Relaxed surfaces of AlInSb2 (P-4m2)

Miller indices refer to the conventional cell with roughly a = 4.5 Å, c = 6.3 Å. A slab's termination, or an adsorbate's site, needn't be the most stable one. Unless it was free, the lattice is the bulk crystal's, which may come from another functional.

A (100) slab (4 Al, 4 In and 8 Sb atoms), relaxed in r2SCAN+rVV10 with the first 8 atoms held:
16
Lattice="4.4763 0 0 0 6.3393 0 0 0 30.007" pbc="T T F"
Al 0 0 11.646
Sb 2.238 1.478 11.646
In 2.238 3.17 13.884
Sb 0 4.861 13.884
Al 0 0 16.123
Sb 2.238 1.478 16.123
In 2.238 3.17 18.361
Sb 0 4.861 18.361
Sb 2.238 1.646 6.852
Al 0 0.452 7.699
In 2.238 3.093 9.306
Sb 0 4.807 9.452
Sb 2.238 1.427 20.587
Al 0 6.281 20.654
In 2.238 3.62 22.29
Sb 0 5.079 23.044

A (112) slab (7 Al, 7 In and 14 Sb atoms), relaxed in r2SCAN+rVV10:
28
Lattice="6.3304 0 0 0 8.9588 0 0 0 27.9293" pbc="T T F"
Sb 1.574 8.869 6.878
Sb 1.353 4.586 7.062
In 2.784 2.277 7.749
Al 2.767 6.699 7.82
In 0.149 0.014 9.341
Al 0.111 4.484 9.431
Sb 4.866 6.654 9.427
Sb 4.864 2.32 9.603
Sb 1.674 4.417 11.627
In 3.252 6.746 11.74
Sb 1.636 0.086 11.768
Al 3.247 2.237 11.752
Sb 4.845 2.182 13.894
Al 0.084 0.013 13.965
In 0.116 4.492 13.965
Sb 4.845 6.801 14.036
In 3.252 2.237 16.189
Al 3.247 6.747 16.177
Sb 1.636 8.898 16.161
Sb 1.674 4.567 16.302
Sb 4.864 6.664 18.326
Sb 4.866 2.33 18.502
Al 0.111 4.5 18.499
In 0.149 0.011 18.588
Al 2.767 2.284 20.109
In 2.784 6.707 20.18
Sb 1.353 4.398 20.868
Sb 1.574 0.115 21.051

A (001) slab (4 Al, 4 In and 8 Sb atoms), relaxed in r2SCAN+rVV10:
16
Lattice="6.3304 0 0 0 6.3304 0 0 0 27.0186" pbc="T T F"
In 3.165 0 8.552
Sb 5.052 1.887 8.733
Sb 1.278 4.444 8.733
Al 0 0 10.306
Al 3.165 3.165 10.306
Sb 1.615 1.551 11.816
Sb 4.716 4.78 11.816
In 0 3.165 13.449
In 3.165 0 13.57
Sb 4.78 1.615 15.202
Sb 1.551 4.716 15.202
Al 0 0 16.713
Al 3.165 3.165 16.713
Sb 1.887 1.278 18.285
Sb 4.444 5.052 18.285
In 0 3.165 18.467

A (113) slab (14 Al, 14 In and 28 Sb atoms), relaxed in r2SCAN+rVV10 with the first 22 atoms held:
56
Lattice="11.8479 0 0 -3.3824 12.2007 0 0 0 26.6421" pbc="T T F"
Sb 7.684 0.488 11.213
Sb 5.993 6.588 11.213
Al 8.475 5.634 11.564
Al 6.784 11.734 11.564
Sb -0.045 1.63 11.914
Sb -1.737 7.73 11.914
In 2.551 0.707 12.442
In 0.86 6.808 12.442
Sb 4.302 2.835 12.971
Sb 2.611 8.935 12.971
Al 6.784 1.881 13.321
Al 5.093 7.981 13.321
Sb 8.42 3.977 13.671
Sb 6.729 10.077 13.671
In -0.831 3.054 14.2
In -2.523 9.154 14.2
Sb 0.919 5.182 14.728
Sb -0.772 11.282 14.728
Al 3.401 4.228 15.078
Al 1.71 10.328 15.078
Sb 6.729 0.223 15.429
Sb 5.038 6.323 15.429
Sb 0.923 2.287 7.507
Sb -1.341 7.121 7.921
In 10.412 0.799 8.054
Sb 5.184 2.975 8.09
Sb 2.953 9.164 8.102
Al 3.146 1.291 8.582
Al 1.215 7.216 8.74
In 7.852 2.084 8.785
Sb 9.551 4.638 9.332
In 5.389 8.543 9.296
Sb 7.527 10.41 9.312
Al -1.879 9.177 9.695
Al 0.052 3.366 9.816
Sb -0.171 11.317 10.115
Sb 1.85 5.237 10.307
In 4.507 4.273 10.529
In 2.521 10.527 10.604
In 5.868 11.341 16.049
In 7.626 5.255 16.107
Sb 11.04 1.259 16.347
Sb 9.528 7.386 16.526
Al 1.703 0.554 16.83
Al 0.228 6.477 16.948
Sb 3.026 2.859 17.346
In 4.432 8.257 17.345
Sb 1.68 8.806 17.33
In 5.911 1.577 17.866
Al 10.341 3.198 17.951
Al 8.725 9.41 18.027
Sb 7.763 3.752 18.546
Sb 6.175 10.02 18.564
In 0.996 11.35 18.614
Sb 0.783 4.443 18.718
Sb -1.791 11.398 19.15
